Relaxed surfaces of Ti2O3 (R-3c)

Miller indices refer to the conventional cell with roughly a = 5.1 Å, c = 13.8 Å. A slab's termination, or an adsorbate's site, needn't be the most stable one. Unless it was free, the lattice is the bulk crystal's, which may come from another functional.

A (01-12) slab with CO added as an adsorbate (CO37Ti24), relaxed in r2SCAN with the first 32 atoms held:
62
Lattice="5.0971 5.4474 0 -5.0971 5.4474 0 0 0 24.4661" pbc="T T F"
O 0.848 3.454 6.125
O -3.397 6.178 6.125
O 1.701 6.178 6.125
O 0.848 8.901 6.125
Ti 0.159 1.723 6.665
Ti -2.708 4.446 6.665
Ti 2.389 4.446 6.665
Ti 0.159 7.17 6.665
O -1.596 2.828 7.153
O -0.952 5.552 7.153
O 4.145 5.552 7.153
O -1.596 8.276 7.153
Ti -0.008 3.937 7.907
Ti -2.54 6.661 7.907
Ti 2.557 6.661 7.907
Ti -0.008 9.384 7.907
O 0.819 2.137 8.467
O -3.367 4.861 8.467
O 1.73 4.861 8.467
O 0.819 7.585 8.467
O -0.813 3.957 9.8
O -1.735 6.68 9.8
O 3.362 6.68 9.8
O -0.813 9.404 9.8
Ti -0.018 2.134 10.311
Ti -2.53 4.857 10.311
Ti 2.567 4.857 10.311
Ti -0.018 7.581 10.311
O 1.605 3.232 10.983
O -4.153 5.956 10.983
O 0.944 5.956 10.983
O 1.605 8.68 10.983
Ti -0.015 4.331 11.652
Ti -2.53 7.056 11.654
Ti 2.559 7.055 11.674
Ti -0.019 9.778 11.66
O -0.812 2.505 12.156
O -1.73 5.234 12.157
O 3.356 5.232 12.167
O -0.809 7.949 12.17
O 0.818 4.328 13.494
O -3.364 7.046 13.492
O 1.761 7.06 13.526
O 0.823 9.763 13.494
Ti -0.025 2.515 14.045
Ti -2.532 5.226 14.048
Ti 0.041 7.938 14.048
Ti 2.555 5.266 14.063
O -1.596 3.627 14.741
O 4.156 6.331 14.79
O -0.945 6.356 14.792
O -1.583 9.078 14.779
Ti 0.142 4.717 15.291
Ti -2.693 7.467 15.279
Ti 0.182 10.184 15.303
Ti 2.435 7.456 15.502
O 0.855 2.982 15.81
O -3.377 5.728 15.826
O 1.683 5.685 15.828
O 0.804 8.455 15.846
C -2.003 2.373 17.486
O -1.714 2.6 18.569
